Relaxed point defects in MgNb2O6 (Pbcn)

Each is one defect in a periodic cell, named by the atoms that it adds and removes. Nearby atoms may have rearranged, and its site needn't be the most stable one. Unless it was free, the lattice is the bulk crystal's, which may come from another functional.

Mn in place of one Mg atom (Mg15MnNb32O96, atomic moments summing to 4.8 μB), loosely relaxed in r2SCAN:
144
Lattice="0 -11.4342 0 0 -5.7171 10.0569 -14.2169 0 0" pbc="T T T"
O -3.473 -9.265 0.38
O -12.87 -9.171 0.379
O -8.224 -9.211 0.436
O -13.101 -6.353 0.434
O -3.641 -6.406 0.379
O -8.442 -6.322 0.388
O -3.471 -3.55 0.379
O -12.879 -3.471 0.386
O -8.224 -3.494 0.437
O -13.094 -0.655 0.428
O -3.64 -0.691 0.379
O -8.444 -0.605 0.388
Nb -4.851 -10.37 1.247
Nb -4.852 -4.653 1.247
Nb -2.268 -1.806 1.242
Mn -0.001 -10.486 1.257
Nb -9.366 -10.369 1.262
Mg -7.108 -7.639 1.255
Nb -11.953 -7.506 1.259
Nb -2.262 -7.507 1.25
Mg -0.001 -4.781 1.256
Nb -9.365 -4.653 1.261
Mg -7.108 -1.92 1.255
Nb -11.948 -1.806 1.268
O -10.576 -12.126 2.131
O -1.122 -12.09 2.082
O -5.771 -12.039 2.123
O -10.743 -9.267 2.13
O -5.993 -9.212 2.074
O -1.349 -9.169 2.133
O -10.576 -6.407 2.131
O -1.116 -6.353 2.077
O -5.774 -6.321 2.123
O -10.746 -3.552 2.13
O -5.994 -3.495 2.073
O -1.34 -3.47 2.125
O -8.445 -10.829 2.902
O -3.638 -10.739 2.894
O -12.875 -7.971 2.901
O -3.478 -7.881 2.897
O -8.446 -5.111 2.902
O -3.638 -5.025 2.893
O -12.88 -2.258 2.905
O -8.224 -2.221 2.95
O -3.477 -2.17 2.896
O -13.091 -10.81 2.966
O -8.223 -7.94 2.951
O -13.101 -5.084 2.951
Nb -9.365 -12.498 3.778
Nb -4.851 -12.501 3.761
Mg -0.003 -12.381 3.777
Nb -11.953 -9.634 3.783
Nb -2.271 -9.638 3.776
Mg -7.108 -9.514 3.77
Nb -9.365 -6.782 3.776
Nb -4.855 -6.78 3.764
Mg 0.001 -6.656 3.771
Nb -11.96 -3.926 3.78
Nb -2.26 -3.928 3.764
Mg -7.108 -3.796 3.768
O -5.994 -13.657 4.588
O -1.339 -13.69 4.638
O -10.743 -13.603 4.645
O -5.771 -10.828 4.637
O -1.118 -10.798 4.587
O -10.574 -10.743 4.648
O -1.339 -7.967 4.639
O -10.74 -7.885 4.649
O -5.994 -7.941 4.589
O -5.772 -5.11 4.636
O -1.116 -5.084 4.591
O -10.579 -5.027 4.646
O -3.638 -12.125 5.407
O -8.443 -12.04 5.417
O -3.476 -9.266 5.415
O -12.881 -9.179 5.417
O -3.637 -6.408 5.408
O -8.443 -6.324 5.416
O -12.88 -3.464 5.418
O -3.473 -3.55 5.408
O -13.101 -12.069 5.464
O -8.222 -9.21 5.465
O -13.1 -6.352 5.466
O -8.222 -3.494 5.463
Mg -7.107 -13.355 6.283
Nb -11.955 -13.224 6.288
Nb -2.26 -13.226 6.274
Mg -0.001 -10.495 6.282
Nb -9.366 -10.368 6.289
Nb -4.855 -10.372 6.279
Mg -7.108 -7.638 6.284
Nb -11.956 -7.509 6.292
Nb -2.26 -7.507 6.278
Mg 0.001 -4.778 6.286
Nb -9.362 -4.653 6.287
Nb -4.851 -4.652 6.277
O -5.994 -14.928 7.102
O -1.117 -12.07 7.101
O -5.995 -9.212 7.104
O -1.338 -9.181 7.15
O -1.115 -6.353 7.103
O -10.74 -14.984 7.152
O -1.337 -14.895 7.15
O -10.578 -12.127 7.159
O -5.772 -12.04 7.152
O -10.744 -9.269 7.159
O -10.578 -6.409 7.159
O -5.772 -6.322 7.151
O -12.876 -13.686 7.928
O -3.476 -13.601 7.919
O -8.445 -10.828 7.93
O -3.637 -10.743 7.922
O -12.876 -7.974 7.929
O -3.473 -7.884 7.923
O -8.446 -5.112 7.93
O -3.642 -5.025 7.92
O -8.222 -13.658 7.978
O -13.101 -10.801 7.977
O -8.223 -7.939 7.979
O -13.099 -5.08 7.98
Nb -11.947 -15.355 8.793
Nb -2.264 -15.352 8.787
Mg -7.109 -15.231 8.797
Nb -9.361 -12.497 8.804
Nb -4.85 -12.5 8.792
Mg 0 -12.373 8.796
Nb -11.958 -9.644 8.805
Nb -2.257 -9.643 8.788
Mg -7.109 -9.513 8.798
Nb -9.365 -6.783 8.807
Nb -4.85 -6.782 8.791
Mg -14.212 -6.665 8.79
O -1.124 -16.527 9.602
O -5.993 -13.658 9.617
O -1.116 -10.802 9.616
O -5.993 -7.939 9.617
O -10.579 -16.458 9.674
O -5.773 -16.545 9.664
O -1.34 -13.687 9.666
O -10.739 -13.599 9.671
O -5.772 -10.828 9.664
O -10.579 -10.744 9.675
O -1.335 -7.975 9.662
O -10.74 -7.889 9.672

Mn in place of one Mg atom (Mg15MnNb32O96, charge +2, atomic moments summing to 2.9 μB), loosely relaxed in r2SCAN:
144
Lattice="0 -11.4342 0 0 -5.7171 10.0569 -14.2169 0 0" pbc="T T T"
O -3.442 -9.268 0.381
O -8.232 -9.208 0.438
O -13.108 -6.37 0.445
O -3.606 -6.397 0.364
O -8.477 -6.331 0.395
O -8.228 -3.493 0.436
O -3.459 -3.521 0.385
O -12.895 -3.426 0.387
O -3.607 -0.692 0.367
O -8.463 -0.602 0.393
O -13.008 -9.282 0.454
O -13.162 -0.537 0.507
Nb -2.255 -7.501 1.207
Nb -2.264 -1.799 1.24
Mn -0.004 -10.544 1.26
Nb -9.373 -10.365 1.258
Nb -4.845 -10.366 1.25
Mg -7.108 -7.63 1.255
Nb -11.96 -7.497 1.302
Mg -0.001 -4.772 1.255
Nb -9.374 -4.642 1.258
Nb -4.844 -4.643 1.251
Mg -7.108 -1.915 1.255
Nb -11.953 -1.796 1.269
O -1.055 -11.971 2.006
O -10.609 -12.127 2.143
O -5.752 -12.035 2.118
O -10.774 -9.269 2.129
O -1.206 -9.285 2.057
O -5.986 -9.21 2.071
O -10.61 -6.397 2.146
O -1.108 -6.373 2.065
O -5.736 -6.331 2.115
O -10.757 -3.523 2.125
O -5.989 -3.495 2.075
O -1.323 -3.425 2.125
O -13.19 -10.711 2.831
O -8.466 -10.828 2.901
O -3.598 -10.74 2.883
O -12.887 -7.964 2.925
O -3.412 -7.919 2.867
O -8.463 -5.118 2.9
O -3.617 -5.023 2.882
O -12.88 -2.229 2.896
O -3.446 -2.142 2.886
O -8.23 -7.939 2.951
O -13.106 -5.062 2.951
O -8.229 -2.224 2.952
Nb -9.368 -12.505 3.781
Nb -4.854 -12.502 3.77
Mg -0.002 -12.38 3.778
Nb -11.953 -9.621 3.792
Nb -2.24 -9.646 3.764
Mg -7.113 -9.52 3.767
Nb -9.365 -6.784 3.784
Nb -4.817 -6.805 3.751
Mg -0.001 -6.643 3.768
Nb -11.953 -3.92 3.782
Nb -2.258 -3.924 3.767
Mg -7.111 -3.81 3.77
O -5.993 -13.666 4.582
O -1.333 -13.681 4.637
O -5.757 -10.832 4.628
O -1.105 -10.811 4.578
O -10.602 -10.74 4.639
O -1.324 -7.979 4.626
O -10.769 -7.921 4.618
O -5.973 -7.947 4.575
O -5.754 -5.132 4.623
O -1.117 -5.084 4.587
O -10.75 -13.604 4.659
O -10.593 -5.034 4.651
O -3.635 -12.136 5.411
O -13.075 -12.043 5.431
O -8.456 -12.045 5.42
O -3.445 -9.29 5.389
O -12.888 -9.186 5.409
O -3.621 -6.423 5.399
O -8.458 -6.335 5.422
O -3.463 -3.553 5.403
O -12.89 -3.455 5.414
O -8.227 -9.223 5.472
O -13.107 -6.354 5.473
O -8.231 -3.505 5.47
Mg -7.116 -13.364 6.287
Nb -11.975 -13.228 6.291
Nb -2.256 -13.229 6.274
Mg 0 -10.499 6.29
Nb -9.367 -10.379 6.303
Nb -4.84 -10.373 6.272
Mg -7.101 -7.647 6.28
Nb -11.96 -7.511 6.292
Nb -2.239 -7.509 6.276
Mg -14.215 -4.782 6.277
Nb -9.38 -4.654 6.295
Nb -4.851 -4.663 6.264
O -5.99 -14.941 7.095
O -5.757 -12.051 7.146
O -1.11 -12.071 7.092
O -5.986 -9.224 7.098
O -5.759 -6.327 7.148
O -1.141 -6.324 7.138
O -10.772 -15.008 7.177
O -1.329 -14.903 7.159
O -10.595 -12.141 7.168
O -10.754 -9.272 7.164
O -1.328 -9.171 7.154
O -10.582 -6.42 7.155
O -12.892 -13.698 7.942
O -3.447 -13.635 7.949
O -8.464 -10.849 7.943
O -3.624 -10.75 7.916
O -12.883 -7.965 7.93
O -3.465 -7.885 7.909
O -8.46 -5.116 7.939
O -3.616 -5.021 7.928
O -8.242 -13.663 7.992
O -13.1 -10.8 7.98
O -8.223 -7.948 7.984
O -13.111 -5.094 7.989
Nb -11.98 -15.362 8.808
Nb -2.265 -15.34 8.776
Mg -7.106 -15.236 8.799
Nb -9.397 -12.521 8.817
Nb -4.85 -12.503 8.785
Mg -14.214 -12.36 8.798
Nb -11.96 -9.641 8.802
Nb -2.265 -9.639 8.785
Mg -7.107 -9.526 8.798
Nb -9.361 -6.784 8.798
Nb -4.848 -6.789 8.787
Mg -14.212 -6.662 8.791
O -5.986 -13.657 9.616
O -1.328 -13.681 9.64
O -1.112 -10.781 9.615
O -5.987 -7.942 9.616
O -10.618 -16.459 9.684
O -5.752 -16.544 9.665
O -1.028 -16.429 9.737
O -10.802 -13.636 9.7
O -5.754 -10.835 9.666
O -10.6 -10.742 9.685
O -10.771 -7.86 9.682
O -1.335 -7.945 9.672

Mn in place of one Mg atom (Mg15MnNb32O96, charge +4, atomic moments summing to 1.2 μB), loosely relaxed in r2SCAN:
144
Lattice="0 -11.4342 0 0 -5.7171 10.0569 -14.2169 0 0" pbc="T T T"
O -3.598 -6.365 0.349
O -3.381 -9.265 0.428
O -8.24 -9.202 0.438
O -13.113 -6.388 0.444
O -8.489 -6.328 0.405
O -8.227 -3.47 0.438
O -3.466 -3.517 0.373
O -12.891 -3.434 0.386
O -3.607 -0.687 0.365
O -8.474 -0.581 0.386
O -13.084 -9.319 0.488
O -13.163 -0.557 0.495
Nb -2.289 -7.461 1.193
Nb -2.262 -1.805 1.233
Mn -0.003 -10.567 1.258
Nb -9.369 -10.369 1.256
Nb -4.852 -10.368 1.252
Mg -7.109 -7.622 1.255
Nb -11.925 -7.458 1.317
Mg -0.002 -4.767 1.257
Nb -9.371 -4.621 1.254
Nb -4.85 -4.626 1.255
Mg -7.109 -1.891 1.254
Nb -11.956 -1.804 1.278
O -1.06 -11.993 2.022
O -1.14 -9.313 2.031
O -10.613 -12.124 2.146
O -5.744 -12.014 2.124
O -10.844 -9.267 2.079
O -5.981 -9.202 2.073
O -1.106 -6.387 2.068
O -5.728 -6.328 2.108
O -10.754 -3.517 2.138
O -5.993 -3.473 2.07
O -1.331 -3.432 2.127
O -10.62 -6.364 2.162
O -13.187 -10.735 2.819
O -8.482 -10.806 2.904
O -3.571 -10.723 2.877
O -12.947 -7.987 2.902
O -8.244 -7.945 2.94
O -3.39 -7.923 2.856
O -8.461 -5.124 2.899
O -3.619 -5.022 2.872
O -12.88 -2.24 2.902
O -8.228 -2.213 2.949
O -3.454 -2.145 2.884
O -13.101 -5.075 2.953
Nb -4.816 -6.796 3.749
Nb -9.372 -12.502 3.781
Nb -4.848 -12.511 3.778
Mg -0.015 -12.391 3.776
Nb -11.963 -9.638 3.809
Mg -7.108 -9.517 3.769
Nb -9.355 -6.778 3.782
Mg -0.014 -6.635 3.78
Nb -11.958 -3.927 3.79
Nb -2.26 -3.92 3.771
Mg -7.106 -3.804 3.754
Nb -2.317 -9.639 3.879
O -5.993 -13.667 4.584
O -1.336 -13.678 4.647
O -5.748 -10.825 4.626
O -1.112 -10.806 4.58
O -10.604 -10.735 4.639
O -1.338 -7.981 4.623
O -10.797 -7.925 4.572
O -5.967 -7.944 4.571
O -5.757 -5.132 4.616
O -1.123 -5.082 4.59
O -10.752 -13.598 4.667
O -10.585 -5.039 4.655
O -3.636 -12.132 5.416
O -13.076 -12.012 5.414
O -8.459 -12.04 5.418
O -3.468 -9.286 5.423
O -12.903 -9.18 5.403
O -3.62 -6.421 5.396
O -8.44 -6.348 5.422
O -3.466 -3.548 5.413
O -12.886 -3.443 5.421
O -8.229 -9.215 5.47
O -13.112 -6.348 5.481
O -8.216 -3.509 5.456
Mg -7.129 -13.369 6.283
Nb -11.984 -13.197 6.271
Nb -2.253 -13.228 6.28
Mg -0.006 -10.488 6.296
Nb -9.359 -10.376 6.308
Nb -4.881 -10.403 6.3
Mg -7.087 -7.653 6.284
Nb -11.966 -7.51 6.289
Nb -2.233 -7.482 6.296
Mg 0.001 -4.77 6.274
Nb -9.336 -4.687 6.263
Nb -4.861 -4.661 6.258
O -10.75 -15.005 7.142
O -5.99 -14.933 7.098
O -5.775 -12.065 7.147
O -1.107 -12.067 7.09
O -6.003 -9.228 7.11
O -1.334 -9.159 7.15
O -5.758 -6.321 7.15
O -1.319 -14.897 7.168
O -10.599 -12.139 7.173
O -10.754 -9.267 7.154
O -10.583 -6.416 7.153
O -1.144 -6.296 7.157
O -12.879 -13.698 7.947
O -3.633 -10.755 7.912
O -12.883 -7.961 7.923
O -3.466 -7.88 7.903
O -8.473 -5.11 7.941
O -3.616 -5.016 7.93
O -8.251 -13.66 7.997
O -3.422 -13.641 7.995
O -13.096 -10.798 7.978
O -8.463 -10.85 7.951
O -8.226 -7.95 7.982
O -13.11 -5.085 7.992
Nb -11.897 -15.355 8.683
Nb -2.257 -15.353 8.763
Mg -7.111 -15.234 8.798
Nb -9.4 -12.509 8.821
Nb -4.863 -12.498 8.787
Mg -14.207 -12.354 8.789
Nb -11.96 -9.636 8.801
Nb -2.261 -9.646 8.783
Mg -7.111 -9.521 8.812
Nb -9.372 -6.796 8.79
Nb -4.846 -6.786 8.788
Mg -14.204 -6.671 8.794
O -5.977 -13.664 9.627
O -1.118 -10.794 9.617
O -5.991 -7.931 9.617
O -5.743 -16.523 9.664
O -10.652 -16.444 9.693
O -1.27 -13.704 9.669
O -10.829 -13.643 9.713
O -5.76 -10.841 9.667
O -10.602 -10.741 9.698
O -1.337 -7.955 9.666
O -10.767 -7.864 9.685
O -1.036 -16.451 9.754
